Relaxed structures from a DFT study of the reaction Te (adatom) + Si (top layer) → Te (top layer) + Si (adatom) (incorporation of an adatom) on clean Si(001)-2×1

They can include metastable forms and reference structures, such as a clean host or a free molecule. Learned potentials proposed many of the starting structures, and made any amorphous part.

A slab (H32Si112Te), relaxed in r2SCAN+rVV10 with the first 64 atoms held:
145
Lattice="15.3748 0 0 0 15.3748 0 0 0 25" pbc="T T F"
H 1.922 0.789 6
H 5.766 0.789 6
H 9.609 0.789 6
H 13.453 0.789 6
H 1.922 3.055 6
H 5.766 3.055 6
H 9.609 3.055 6
H 13.453 3.055 6
H 1.922 4.633 6
H 5.766 4.633 6
H 9.609 4.633 6
H 13.453 4.633 6
H 1.922 6.899 6
H 5.766 6.899 6
H 9.609 6.899 6
H 13.453 6.899 6
H 1.922 8.476 6
H 5.766 8.476 6
H 9.609 8.476 6
H 13.453 8.476 6
H 1.922 10.742 6
H 5.766 10.742 6
H 9.609 10.742 6
H 13.453 10.742 6
H 1.922 12.32 6
H 5.766 12.32 6
H 9.609 12.32 6
H 13.453 12.32 6
H 1.922 14.586 6
H 5.766 14.586 6
H 9.609 14.586 6
H 13.453 14.586 6
Si 1.922 1.922 6.968
Si 5.766 1.922 6.968
Si 9.609 1.922 6.968
Si 13.453 1.922 6.968
Si 1.922 5.766 6.968
Si 5.766 5.766 6.968
Si 9.609 5.766 6.968
Si 13.453 5.766 6.968
Si 1.922 9.609 6.968
Si 5.766 9.609 6.968
Si 9.609 9.609 6.968
Si 13.453 9.609 6.968
Si 1.922 13.453 6.968
Si 5.766 13.453 6.968
Si 9.609 13.453 6.968
Si 13.453 13.453 6.968
Si 0 1.922 8.327
Si 3.844 1.922 8.327
Si 7.687 1.922 8.327
Si 11.531 1.922 8.327
Si 0 5.766 8.327
Si 3.844 5.766 8.327
Si 7.687 5.766 8.327
Si 11.531 5.766 8.327
Si 0 9.609 8.327
Si 3.844 9.609 8.327
Si 7.687 9.609 8.327
Si 11.531 9.609 8.327
Si 0 13.453 8.327
Si 3.844 13.453 8.327
Si 7.687 13.453 8.327
Si 11.531 13.453 8.327
Si 11.591 -0.001 9.682
Si 15.358 -0.001 9.681
Si 3.863 3.844 9.688
Si 7.639 3.844 9.69
Si 11.549 3.844 9.688
Si 15.309 3.844 9.684
Si 3.903 7.69 9.678
Si 7.669 7.691 9.681
Si 11.59 7.688 9.682
Si 15.358 7.689 9.682
Si 3.862 11.531 9.689
Si 7.624 11.531 9.685
Si 11.545 11.531 9.686
Si 15.311 11.531 9.681
Si 3.903 15.372 9.678
Si 7.669 15.372 9.682
Si 1.951 -0.001 10.939
Si 9.633 -0.001 10.94
Si 1.891 3.844 10.941
Si 1.951 7.688 10.939
Si 9.632 7.689 10.941
Si 1.89 11.531 10.94
Si 9.576 11.531 10.948
Si 9.591 3.843 10.963
Si 13.483 -0.001 11.134
Si 5.747 3.843 11.14
Si 13.426 3.844 11.147
Si 5.789 7.7 11.132
Si 13.483 7.689 11.134
Si 5.741 11.531 11.15
Si 13.425 11.531 11.139
Si 5.789 15.362 11.132
Si 1.92 1.92 12.267
Si 9.644 1.909 12.275
Si 1.92 5.767 12.266
Si 9.644 5.777 12.274
Si 1.921 9.609 12.267
Si 9.615 9.608 12.274
Si 1.921 13.453 12.267
Si 9.615 13.455 12.273
Si 5.746 1.907 12.533
Si 13.452 1.91 12.547
Si 5.745 5.779 12.532
Si 13.453 5.777 12.548
Si 13.456 9.609 12.544
Si 13.455 13.453 12.543
Si 5.77 9.609 12.561
Si 5.77 13.452 12.562
Si 3.731 1.809 13.804
Si 11.431 1.807 13.801
Si 7.779 1.904 13.767
Si 0.103 2.027 13.799
Si 0.104 5.66 13.799
Si 7.779 5.781 13.765
Si 3.731 5.88 13.804
Si 11.43 5.881 13.801
Si 3.734 9.504 13.806
Si 11.435 9.503 13.806
Si 0.104 9.714 13.801
Si 7.802 9.73 13.82
Si 0.104 13.346 13.801
Si 7.803 13.332 13.82
Si 3.733 13.56 13.806
Si 11.435 13.56 13.805
Si 0.986 0 14.539
Si 2.853 3.844 14.532
Si 0.988 7.686 14.539
Si 2.839 11.532 14.536
Si 10.557 11.531 14.535
Si 8.748 7.742 14.561
Si 8.75 15.319 14.562
Si 8.529 3.843 14.847
Si 10.861 3.844 14.828
Si 0.629 3.843 15.255
Si 3.212 7.691 15.267
Si 10.962 7.69 15.279
Si 0.616 11.53 15.262
Si 8.336 11.531 15.278
Si 3.211 15.372 15.267
Si 10.965 15.371 15.28
Te 9.673 3.844 17.078

A slab (H32Si112Te), relaxed in r2SCAN+rVV10 with the first 64 atoms held:
145
Lattice="15.3748 0 0 0 15.3748 0 0 0 25" pbc="T T F"
H 1.922 0.789 6
H 5.766 0.789 6
H 9.609 0.789 6
H 13.453 0.789 6
H 1.922 3.055 6
H 5.766 3.055 6
H 9.609 3.055 6
H 13.453 3.055 6
H 1.922 4.633 6
H 5.766 4.633 6
H 9.609 4.633 6
H 13.453 4.633 6
H 1.922 6.899 6
H 5.766 6.899 6
H 9.609 6.899 6
H 13.453 6.899 6
H 1.922 8.476 6
H 5.766 8.476 6
H 9.609 8.476 6
H 13.453 8.476 6
H 1.922 10.742 6
H 5.766 10.742 6
H 9.609 10.742 6
H 13.453 10.742 6
H 1.922 12.32 6
H 5.766 12.32 6
H 9.609 12.32 6
H 13.453 12.32 6
H 1.922 14.586 6
H 5.766 14.586 6
H 9.609 14.586 6
H 13.453 14.586 6
Si 1.922 1.922 6.968
Si 5.766 1.922 6.968
Si 9.609 1.922 6.968
Si 13.453 1.922 6.968
Si 1.922 5.766 6.968
Si 5.766 5.766 6.968
Si 9.609 5.766 6.968
Si 13.453 5.766 6.968
Si 1.922 9.609 6.968
Si 5.766 9.609 6.968
Si 9.609 9.609 6.968
Si 13.453 9.609 6.968
Si 1.922 13.453 6.968
Si 5.766 13.453 6.968
Si 9.609 13.453 6.968
Si 13.453 13.453 6.968
Si 0 1.922 8.327
Si 3.844 1.922 8.327
Si 7.687 1.922 8.327
Si 11.531 1.922 8.327
Si 0 5.766 8.327
Si 3.844 5.766 8.327
Si 7.687 5.766 8.327
Si 11.531 5.766 8.327
Si 0 9.609 8.327
Si 3.844 9.609 8.327
Si 7.687 9.609 8.327
Si 11.531 9.609 8.327
Si 0 13.453 8.327
Si 3.844 13.453 8.327
Si 7.687 13.453 8.327
Si 11.531 13.453 8.327
Si 3.86 0.001 9.682
Si 7.628 0.001 9.682
Si 11.549 0.003 9.681
Si 15.315 0.003 9.678
Si 3.907 3.844 9.681
Si 7.673 3.844 9.687
Si 11.593 3.844 9.685
Si 15.356 3.844 9.688
Si 3.86 7.686 9.682
Si 7.628 7.687 9.682
Si 11.549 7.684 9.681
Si 15.315 7.684 9.678
Si 3.909 11.531 9.684
Si 7.669 11.531 9.688
Si 11.579 11.531 9.689
Si 15.356 11.531 9.688
Si 1.892 0.001 10.938
Si 9.586 0 10.941
Si 1.953 3.844 10.94
Si 9.641 3.844 10.948
Si 1.892 7.686 10.939
Si 9.586 7.686 10.94
Si 1.953 11.531 10.941
Si 9.628 11.531 10.963
Si 5.736 0.002 11.135
Si 13.429 0.012 11.131
Si 5.793 3.844 11.14
Si 13.477 3.844 11.149
Si 5.736 7.686 11.135
Si 13.43 7.675 11.131
Si 5.793 11.531 11.148
Si 13.472 11.531 11.139
Si 1.919 1.922 12.266
Si 9.602 1.919 12.272
Si 1.92 5.766 12.267
Si 9.602 5.768 12.273
Si 1.924 9.608 12.266
Si 9.575 9.597 12.274
Si 1.924 13.455 12.267
Si 9.576 13.464 12.275
Si 5.762 1.922 12.545
Si 5.762 5.766 12.544
Si 5.766 9.597 12.548
Si 13.473 9.595 12.532
Si 5.767 13.465 12.548
Si 13.473 13.467 12.531
Si 13.448 1.922 12.56
Si 13.448 5.766 12.56
Si 0.107 1.816 13.805
Si 7.783 1.815 13.807
Si 3.736 2.029 13.799
Si 11.415 2.042 13.817
Si 11.415 5.646 13.818
Si 3.737 5.66 13.801
Si 0.107 5.872 13.806
Si 7.782 5.872 13.807
Si 0.113 9.495 13.803
Si 7.789 9.493 13.801
Si 11.44 9.593 13.766
Si 3.74 9.714 13.8
Si 3.74 13.35 13.8
Si 11.441 13.469 13.767
Si 0.112 13.566 13.803
Si 7.789 13.568 13.802
Si 2.853 0.001 14.538
Si 1.001 3.844 14.536
Si 8.661 3.843 14.537
Si 2.853 7.688 14.539
Si 0.99 11.531 14.531
Si 10.471 0.055 14.56
Si 10.47 7.633 14.561
Si 8.358 11.53 14.828
Si 10.691 11.531 14.848
Si 0.629 0.003 15.267
Si 8.259 0.002 15.281
Si 3.225 3.844 15.259
Si 10.883 3.844 15.274
Si 0.629 7.685 15.267
Si 8.256 7.684 15.28
Si 3.213 11.532 15.253
Te 9.546 11.53 17.079

A slab (H32Si112Te), relaxed in r2SCAN+rVV10 with the first 64 atoms held:
145
Lattice="15.3748 0 0 0 15.3748 0 0 0 25" pbc="T T F"
H 1.922 0.789 6
H 5.766 0.789 6
H 9.609 0.789 6
H 13.453 0.789 6
H 1.922 3.055 6
H 5.766 3.055 6
H 9.609 3.055 6
H 13.453 3.055 6
H 1.922 4.633 6
H 5.766 4.633 6
H 9.609 4.633 6
H 13.453 4.633 6
H 1.922 6.899 6
H 5.766 6.899 6
H 9.609 6.899 6
H 13.453 6.899 6
H 1.922 8.476 6
H 5.766 8.476 6
H 9.609 8.476 6
H 13.453 8.476 6
H 1.922 10.742 6
H 5.766 10.742 6
H 9.609 10.742 6
H 13.453 10.742 6
H 1.922 12.32 6
H 5.766 12.32 6
H 9.609 12.32 6
H 13.453 12.32 6
H 1.922 14.586 6
H 5.766 14.586 6
H 9.609 14.586 6
H 13.453 14.586 6
Si 1.922 1.922 6.968
Si 5.766 1.922 6.968
Si 9.609 1.922 6.968
Si 13.453 1.922 6.968
Si 1.922 5.766 6.968
Si 5.766 5.766 6.968
Si 9.609 5.766 6.968
Si 13.453 5.766 6.968
Si 1.922 9.609 6.968
Si 5.766 9.609 6.968
Si 9.609 9.609 6.968
Si 13.453 9.609 6.968
Si 1.922 13.453 6.968
Si 5.766 13.453 6.968
Si 9.609 13.453 6.968
Si 13.453 13.453 6.968
Si 0 1.922 8.327
Si 3.844 1.922 8.327
Si 7.687 1.922 8.327
Si 11.531 1.922 8.327
Si 0 5.766 8.327
Si 3.844 5.766 8.327
Si 7.687 5.766 8.327
Si 11.531 5.766 8.327
Si 0 9.609 8.327
Si 3.844 9.609 8.327
Si 7.687 9.609 8.327
Si 11.531 9.609 8.327
Si 0 13.453 8.327
Si 3.844 13.453 8.327
Si 7.687 13.453 8.327
Si 11.531 13.453 8.327
Si 3.908 0 9.682
Si 7.673 0 9.687
Si 11.594 0 9.684
Si 15.357 0 9.688
Si 3.861 3.842 9.682
Si 7.627 3.843 9.683
Si 11.548 3.841 9.681
Si 15.316 3.841 9.677
Si 3.91 7.687 9.684
Si 7.668 7.687 9.688
Si 11.578 7.687 9.689
Si 15.356 7.687 9.687
Si 3.861 11.533 9.682
Si 7.627 11.532 9.683
Si 11.549 11.534 9.681
Si 15.316 11.534 9.677
Si 1.953 0 10.941
Si 9.642 -0.001 10.947
Si 1.892 3.842 10.938
Si 9.585 3.842 10.941
Si 1.953 7.687 10.941
Si 1.892 11.532 10.938
Si 9.585 11.531 10.94
Si 9.627 7.687 10.963
Si 5.793 0 11.142
Si 13.478 0 11.146
Si 5.736 3.841 11.137
Si 13.43 3.833 11.128
Si 5.793 7.688 11.15
Si 13.471 7.688 11.138
Si 5.736 11.534 11.137
Si 13.43 11.542 11.128
Si 1.92 1.922 12.267
Si 9.603 1.922 12.273
Si 1.922 5.763 12.265
Si 9.574 5.753 12.275
Si 1.922 9.611 12.265
Si 9.574 9.621 12.275
Si 1.919 13.452 12.267
Si 9.603 13.45 12.272
Si 5.763 1.922 12.549
Si 13.473 5.752 12.529
Si 5.766 9.622 12.55
Si 13.473 9.623 12.529
Si 5.763 13.454 12.55
Si 13.449 1.923 12.555
Si 5.766 5.753 12.551
Si 13.449 13.452 12.556
Si 3.735 1.818 13.802
Si 11.42 1.803 13.814
Si 0.105 2.03 13.804
Si 7.786 2.027 13.81
Si 7.789 5.65 13.804
Si 0.111 5.652 13.802
Si 11.442 5.751 13.764
Si 3.737 5.871 13.799
Si 3.738 9.507 13.798
Si 11.441 9.625 13.764
Si 0.111 9.722 13.802
Si 7.789 9.725 13.804
Si 0.105 13.344 13.804
Si 7.787 13.348 13.809
Si 3.735 13.561 13.803
Si 11.419 13.574 13.814
Si 0.989 0 14.537
Si 8.675 0 14.536
Si 2.849 3.846 14.538
Si 0.988 7.687 14.531
Si 2.849 11.533 14.537
Si 10.477 3.79 14.559
Si 10.476 11.587 14.559
Si 8.359 7.687 14.829
Si 10.691 7.688 14.846
Si 3.212 0.002 15.259
Si 10.898 0.001 15.274
Si 0.625 3.841 15.268
Si 8.265 3.84 15.282
Si 3.211 7.689 15.252
Si 0.625 11.533 15.268
Si 8.264 11.535 15.282
Te 9.549 7.686 17.079

A slab (H32Si112Te), relaxed in r2SCAN+rVV10 with the first 64 atoms held:
145
Lattice="15.3748 0 0 0 15.3748 0 0 0 25" pbc="T T F"
H 1.922 0.789 6
H 5.766 0.789 6
H 9.609 0.789 6
H 13.453 0.789 6
H 1.922 3.055 6
H 5.766 3.055 6
H 9.609 3.055 6
H 13.453 3.055 6
H 1.922 4.633 6
H 5.766 4.633 6
H 9.609 4.633 6
H 13.453 4.633 6
H 1.922 6.899 6
H 5.766 6.899 6
H 9.609 6.899 6
H 13.453 6.899 6
H 1.922 8.476 6
H 5.766 8.476 6
H 9.609 8.476 6
H 13.453 8.476 6
H 1.922 10.742 6
H 5.766 10.742 6
H 9.609 10.742 6
H 13.453 10.742 6
H 1.922 12.32 6
H 5.766 12.32 6
H 9.609 12.32 6
H 13.453 12.32 6
H 1.922 14.586 6
H 5.766 14.586 6
H 9.609 14.586 6
H 13.453 14.586 6
Si 1.922 1.922 6.968
Si 5.766 1.922 6.968
Si 9.609 1.922 6.968
Si 13.453 1.922 6.968
Si 1.922 5.766 6.968
Si 5.766 5.766 6.968
Si 9.609 5.766 6.968
Si 13.453 5.766 6.968
Si 1.922 9.609 6.968
Si 5.766 9.609 6.968
Si 9.609 9.609 6.968
Si 13.453 9.609 6.968
Si 1.922 13.453 6.968
Si 5.766 13.453 6.968
Si 9.609 13.453 6.968
Si 13.453 13.453 6.968
Si 0 1.922 8.327
Si 3.844 1.922 8.327
Si 7.687 1.922 8.327
Si 11.531 1.922 8.327
Si 0 5.766 8.327
Si 3.844 5.766 8.327
Si 7.687 5.766 8.327
Si 11.531 5.766 8.327
Si 0 9.609 8.327
Si 3.844 9.609 8.327
Si 7.687 9.609 8.327
Si 11.531 9.609 8.327
Si 0 13.453 8.327
Si 3.844 13.453 8.327
Si 7.687 13.453 8.327
Si 11.531 13.453 8.327
Si 3.901 0.001 9.682
Si 15.35 0.002 9.683
Si 3.864 3.848 9.696
Si 7.623 3.847 9.694
Si 15.303 3.845 9.683
Si 11.519 3.85 9.708
Si 3.902 7.679 9.668
Si 7.679 7.683 9.685
Si 11.615 7.674 9.668
Si 15.368 7.686 9.683
Si 3.857 11.537 9.674
Si 7.631 11.535 9.674
Si 11.578 11.547 9.662
Si 15.321 11.534 9.678
Si 7.668 15.365 9.697
Si 11.567 15.364 9.705
Si 1.944 0.006 10.938
Si 1.885 3.846 10.94
Si 9.668 7.622 10.918
Si 1.96 7.686 10.942
Si 1.898 11.529 10.941
Si 9.613 11.546 10.891
Si 9.55 3.87 10.998
Si 9.614 15.337 11.003
Si 5.786 0.01 11.145
Si 13.472 0.012 11.142
Si 13.415 3.854 11.144
Si 5.778 7.66 11.114
Si 13.495 7.68 11.134
Si 5.733 11.543 11.116
Si 13.44 11.538 11.133
Si 5.744 3.864 11.166
Si 9.716 9.6 12.105
Si 1.912 1.925 12.268
Si 9.579 1.912 12.29
Si 1.917 5.766 12.271
Si 1.946 9.609 12.272
Si 1.912 13.456 12.258
Si 9.559 5.787 12.378
Si 9.574 13.369 12.351
Si 5.733 9.598 12.462
Si 13.489 9.611 12.521
Si 5.729 13.456 12.545
Si 13.468 13.463 12.544
Si 5.755 1.93 12.559
Si 13.442 1.934 12.554
Si 5.786 5.787 12.598
Si 13.44 5.772 12.561
Si 7.856 9.572 13.443
Si 11.458 9.491 13.733
Si 3.724 1.822 13.804
Si 11.403 1.877 13.794
Si 0.096 2.036 13.808
Si 7.767 2.06 13.835
Si 0.099 5.663 13.805
Si 3.734 5.882 13.805
Si 11.431 5.926 13.848
Si 3.766 9.499 13.813
Si 0.124 9.714 13.793
Si 0.112 13.349 13.804
Si 3.713 13.569 13.799
Si 11.461 13.582 13.837
Si 7.777 5.822 13.948
Si 7.703 13.364 13.879
Si 0.986 0.009 14.54
Si 2.849 3.855 14.541
Si 10.524 3.916 14.546
Si 0.997 7.686 14.539
Si 2.861 11.526 14.53
Si 10.696 11.518 14.521
Si 8.642 0.027 14.575
Si 8.519 7.907 14.939
Si 8.363 11.308 14.907
Si 10.874 0.042 15.217
Si 3.209 0.007 15.267
Si 0.625 3.85 15.263
Si 8.31 3.892 15.259
Si 3.222 7.69 15.27
Si 10.913 7.76 15.282
Si 0.636 11.526 15.256
Te 7.793 9.668 16.81

A slab (H32Si112Te), relaxed in r2SCAN+rVV10 with the first 64 atoms held:
145
Lattice="15.3748 0 0 0 15.3748 0 0 0 25" pbc="T T F"
H 1.922 0.789 6
H 5.766 0.789 6
H 9.609 0.789 6
H 13.453 0.789 6
H 1.922 3.055 6
H 5.766 3.055 6
H 9.609 3.055 6
H 13.453 3.055 6
H 1.922 4.633 6
H 5.766 4.633 6
H 9.609 4.633 6
H 13.453 4.633 6
H 1.922 6.899 6
H 5.766 6.899 6
H 9.609 6.899 6
H 13.453 6.899 6
H 1.922 8.476 6
H 5.766 8.476 6
H 9.609 8.476 6
H 13.453 8.476 6
H 1.922 10.742 6
H 5.766 10.742 6
H 9.609 10.742 6
H 13.453 10.742 6
H 1.922 12.32 6
H 5.766 12.32 6
H 9.609 12.32 6
H 13.453 12.32 6
H 1.922 14.586 6
H 5.766 14.586 6
H 9.609 14.586 6
H 13.453 14.586 6
Si 1.922 1.922 6.968
Si 5.766 1.922 6.968
Si 9.609 1.922 6.968
Si 13.453 1.922 6.968
Si 1.922 5.766 6.968
Si 5.766 5.766 6.968
Si 9.609 5.766 6.968
Si 13.453 5.766 6.968
Si 1.922 9.609 6.968
Si 5.766 9.609 6.968
Si 9.609 9.609 6.968
Si 13.453 9.609 6.968
Si 1.922 13.453 6.968
Si 5.766 13.453 6.968
Si 9.609 13.453 6.968
Si 13.453 13.453 6.968
Si 0 1.922 8.327
Si 3.844 1.922 8.327
Si 7.687 1.922 8.327
Si 11.531 1.922 8.327
Si 0 5.766 8.327
Si 3.844 5.766 8.327
Si 7.687 5.766 8.327
Si 11.531 5.766 8.327
Si 0 9.609 8.327
Si 3.844 9.609 8.327
Si 7.687 9.609 8.327
Si 11.531 9.609 8.327
Si 0 13.453 8.327
Si 3.844 13.453 8.327
Si 7.687 13.453 8.327
Si 11.531 13.453 8.327
Si 15.303 -0.001 9.683
Si 3.901 3.843 9.682
Si 15.35 3.842 9.683
Si 7.668 3.854 9.697
Si 11.568 3.854 9.705
Si 3.856 7.681 9.674
Si 7.631 7.684 9.674
Si 11.579 7.672 9.663
Si 15.321 7.684 9.678
Si 3.901 11.54 9.668
Si 7.678 11.535 9.685
Si 11.615 11.544 9.668
Si 15.367 11.533 9.683
Si 3.864 15.371 9.696
Si 7.624 15.371 9.694
Si 11.52 15.368 9.708
Si 1.944 3.838 10.938
Si 1.897 7.69 10.941
Si 9.613 7.672 10.89
Si 1.959 11.532 10.942
Si 9.668 11.597 10.917
Si 1.885 15.372 10.94
Si 9.615 3.882 11.004
Si 9.551 15.349 10.999
Si 5.786 3.834 11.145
Si 13.472 3.832 11.142
Si 5.733 7.675 11.116
Si 13.441 7.681 11.134
Si 13.495 11.539 11.133
Si 5.778 11.559 11.114
Si 13.415 15.365 11.144
Si 5.744 15.354 11.166
Si 9.713 9.619 12.102
Si 1.913 1.918 12.267
Si 9.58 1.932 12.29
Si 1.913 5.762 12.258
Si 1.945 9.61 12.272
Si 1.917 13.453 12.272
Si 9.574 5.85 12.352
Si 9.558 13.431 12.378
Si 5.73 5.763 12.544
Si 13.469 5.756 12.544
Si 5.731 9.621 12.461
Si 13.489 9.608 12.522
Si 5.754 1.913 12.559
Si 13.443 1.911 12.555
Si 5.785 13.431 12.598
Si 13.44 13.447 12.56
Si 7.854 9.645 13.442
Si 11.456 9.728 13.73
Si 0.098 1.805 13.807
Si 7.767 1.784 13.834
Si 3.724 2.022 13.805
Si 11.404 1.968 13.794
Si 11.462 5.636 13.837
Si 3.714 5.651 13.799
Si 0.113 5.869 13.804
Si 0.124 9.502 13.793
Si 3.764 9.721 13.813
Si 3.733 13.338 13.806
Si 11.432 13.293 13.847
Si 0.099 13.554 13.804
Si 7.703 5.853 13.879
Si 7.776 13.395 13.95
Si 0.987 3.833 14.537
Si 2.863 7.694 14.531
Si 10.692 7.7 14.516
Si 0.996 11.531 14.539
Si 10.526 15.304 14.544
Si 2.847 15.364 14.543
Si 8.643 3.816 14.574
Si 8.361 7.909 14.907
Si 8.516 11.309 14.94
Si 10.873 3.802 15.217
Si 3.21 3.837 15.266
Si 0.638 7.69 15.257
Si 3.22 11.53 15.271
Si 10.91 11.458 15.277
Si 8.313 15.326 15.255
Si 0.622 15.366 15.264
Te 7.795 9.547 16.812

A slab (H32Si112Te), relaxed in r2SCAN+rVV10 with the first 64 atoms held:
145
Lattice="15.3748 0 0 0 15.3748 0 0 0 25" pbc="T T F"
H 1.922 0.789 6
H 5.766 0.789 6
H 9.609 0.789 6
H 13.453 0.789 6
H 1.922 3.055 6
H 5.766 3.055 6
H 9.609 3.055 6
H 13.453 3.055 6
H 1.922 4.633 6
H 5.766 4.633 6
H 9.609 4.633 6
H 13.453 4.633 6
H 1.922 6.899 6
H 5.766 6.899 6
H 9.609 6.899 6
H 13.453 6.899 6
H 1.922 8.476 6
H 5.766 8.476 6
H 9.609 8.476 6
H 13.453 8.476 6
H 1.922 10.742 6
H 5.766 10.742 6
H 9.609 10.742 6
H 13.453 10.742 6
H 1.922 12.32 6
H 5.766 12.32 6
H 9.609 12.32 6
H 13.453 12.32 6
H 1.922 14.586 6
H 5.766 14.586 6
H 9.609 14.586 6
H 13.453 14.586 6
Si 1.922 1.922 6.968
Si 5.766 1.922 6.968
Si 9.609 1.922 6.968
Si 13.453 1.922 6.968
Si 1.922 5.766 6.968
Si 5.766 5.766 6.968
Si 9.609 5.766 6.968
Si 13.453 5.766 6.968
Si 1.922 9.609 6.968
Si 5.766 9.609 6.968
Si 9.609 9.609 6.968
Si 13.453 9.609 6.968
Si 1.922 13.453 6.968
Si 5.766 13.453 6.968
Si 9.609 13.453 6.968
Si 13.453 13.453 6.968
Si 0 1.922 8.327
Si 3.844 1.922 8.327
Si 7.687 1.922 8.327
Si 11.531 1.922 8.327
Si 0 5.766 8.327
Si 3.844 5.766 8.327
Si 7.687 5.766 8.327
Si 11.531 5.766 8.327
Si 0 9.609 8.327
Si 3.844 9.609 8.327
Si 7.687 9.609 8.327
Si 11.531 9.609 8.327
Si 0 13.453 8.327
Si 3.844 13.453 8.327
Si 7.687 13.453 8.327
Si 11.531 13.453 8.327
Si 3.864 0.004 9.696
Si 7.624 0.004 9.695
Si 11.52 0.007 9.708
Si 15.303 0.001 9.683
Si 3.901 3.835 9.668
Si 7.678 3.84 9.685
Si 11.615 3.83 9.668
Si 15.368 3.842 9.683
Si 3.857 7.693 9.673
Si 7.631 7.691 9.673
Si 11.58 7.703 9.663
Si 15.322 7.69 9.678
Si 3.901 11.532 9.681
Si 7.668 11.521 9.697
Si 11.567 11.52 9.706
Si 15.349 11.532 9.683
Si 1.884 0.003 10.94
Si 1.96 3.843 10.942
Si 9.668 3.778 10.917
Si 1.898 7.685 10.941
Si 9.614 7.703 10.889
Si 1.944 11.537 10.937
Si 9.552 0.026 11
Si 9.614 11.493 11.005
Si 13.415 0.01 11.145
Si 5.778 3.815 11.113
Si 13.495 3.837 11.134
Si 5.733 7.699 11.114
Si 13.441 7.695 11.135
Si 5.785 11.542 11.144
Si 13.471 11.542 11.144
Si 5.743 0.021 11.165
Si 9.713 5.757 12.103
Si 1.917 1.923 12.272
Si 1.947 5.764 12.272
Si 1.916 9.613 12.256
Si 9.58 13.444 12.291
Si 1.911 13.456 12.267
Si 9.56 1.945 12.378
Si 9.575 9.525 12.352
Si 5.731 5.754 12.459
Si 13.491 5.768 12.523
Si 5.729 9.612 12.54
Si 13.47 9.618 12.548
Si 5.785 1.943 12.598
Si 13.441 1.928 12.56
Si 5.754 13.463 12.556
Si 13.442 13.463 12.556
Si 7.853 5.729 13.441
Si 11.457 5.648 13.731
Si 0.099 1.82 13.805
Si 3.733 2.037 13.806
Si 11.433 2.08 13.847
Si 3.766 5.654 13.812
Si 0.127 5.871 13.795
Si 0.118 9.504 13.803
Si 3.716 9.727 13.796
Si 11.461 9.737 13.839
Si 3.724 13.354 13.802
Si 11.402 13.406 13.797
Si 0.097 13.564 13.808
Si 7.765 13.593 13.832
Si 7.776 1.979 13.949
Si 7.7 9.52 13.875
Si 2.847 0.011 14.541
Si 0.999 3.842 14.539
Si 2.87 7.682 14.53
Si 10.687 7.674 14.516
Si 0.995 11.539 14.537
Si 10.53 0.07 14.55
Si 8.634 11.558 14.572
Si 8.512 4.065 14.94
Si 8.357 7.465 14.905
Si 10.863 11.572 15.216
Si 0.622 0.005 15.261
Si 8.314 0.049 15.254
Si 3.223 3.846 15.272
Si 10.907 3.916 15.273
Si 0.646 7.684 15.255
Si 3.217 11.539 15.268
Te 7.784 5.825 16.809
